Relaxed surfaces of Cs2GaAlTe4 (C2)

Miller indices refer to the conventional cell with roughly a = 8.1 Å, b = 13.2 Å, c = 6.6 Å, beta = 114.0°. A slab's termination, or an adsorbate's site, needn't be the most stable one. Unless it was free, the lattice is the bulk crystal's, which may come from another functional.

A (010) slab (2 Al, 4 Cs, 2 Ga and 8 Te atoms), relaxed in r2SCAN with the first 6 atoms held:
16
Lattice="6.6433 0 0 -3.2432 7.5747 0 0 0 26.686" pbc="T T F"
Te 3.403 2.363 11.467
Te -0.003 5.212 11.467
Cs 0 0 11.8
Cs -1.622 3.787 14.886
Te 1.624 1.414 15.221
Te 1.776 6.161 15.221
Cs 3.322 0 8.311
Te 0.061 2.375 8.52
Te 3.339 5.2 8.52
Al -1.622 3.787 9.958
Ga 1.7 3.787 10.025
Ga 0 0 16.738
Al 3.322 0 16.671
Te 4.954 1.416 18.172
Te -1.554 6.159 18.172
Cs 1.7 3.787 18.373

A (100) slab (3 Al, 6 Cs, 3 Ga and 12 Te atoms), relaxed in r2SCAN:
24
Lattice="6.6433 0 0 0 13.3915 0 0 0 26.8033" pbc="T T F"
Te 4.976 1.473 8.262
Te 1.666 11.89 8.294
Ga 0.008 0.017 9.625
Al 3.332 13.373 9.644
Cs 3.258 4.502 9.854
Cs 6.544 8.891 9.881
Te 1.686 1.412 11.153
Te 5.006 11.995 11.168
Te 6.554 5.254 11.948
Te 3.223 8.12 11.939
Cs 4.943 1.751 13.402
Al 1.622 6.632 13.402
Ga 4.943 6.749 13.402
Cs 1.622 11.655 13.402
Te 3.333 5.254 14.855
Te 0.02 8.12 14.864
Te 1.557 1.412 15.65
Te 4.881 11.995 15.636
Cs 6.629 4.502 16.95
Cs 3.343 8.891 16.922
Ga 3.235 0.017 17.178
Al 6.554 13.373 17.159
Te 4.911 1.473 18.542
Te 1.578 11.89 18.509

A (110) slab (2 Al, 4 Cs, 2 Ga and 8 Te atoms), relaxed in r2SCAN with the first 4 atoms held:
16
Lattice="6.6433 0 0 1.7001 7.6927 0 0 0 27.7887" pbc="T T F"
Te 1.703 0.578 12.562
Cs 3.322 4.256 13.006
Cs 6.643 7.398 14.783
Te 6.567 3.379 15.236
Cs 1.609 3.286 8.623
Te 3.324 7.001 8.676
Te 4.94 1.916 10.095
Al 5.019 7.596 10.587
Ga 1.696 7.656 10.633
Te 6.706 5.678 11.23
Te 3.258 5.981 16.556
Al 1.632 4.002 17.153
Ga 4.953 4.065 17.215
Te 3.32 2.047 17.676
Te 6.656 4.649 19.121
Cs 6.626 0.677 19.166

A (130) slab (3 Al, 6 Cs, 3 Ga and 12 Te atoms), relaxed in r2SCAN with the first 10 atoms held:
24
Lattice="6.6433 0 0 -1.5431 13.1882 0 0 0 28.047" pbc="T T F"
Te 3.324 7.133 12.036
Te 0.16 12.707 12.166
Te 0.076 4.697 13.472
Cs 3.4 10.841 13.653
Al 5.022 6.642 13.988
Ga 1.7 6.685 14.061
Cs 3.322 2.482 14.388
Te -0.003 8.636 14.565
Te 6.567 0.608 15.881
Te 3.403 6.182 16.011
Te 1.658 0.279 8.167
Te 3.458 11.081 9.699
Cs 1.662 3.651 10.027
Ga -1.529 13.086 10.143
Al 1.795 13.074 10.119
Cs 0.092 9.229 10.589
Te 4.975 1.86 10.738
Te 1.746 11.469 17.294
Cs -0.028 4.086 17.459
Al 1.621 0.24 17.887
Ga 4.939 0.247 17.945
Cs 5.031 9.674 18.017
Te 3.263 2.245 18.342
Te 5.086 13.043 19.88
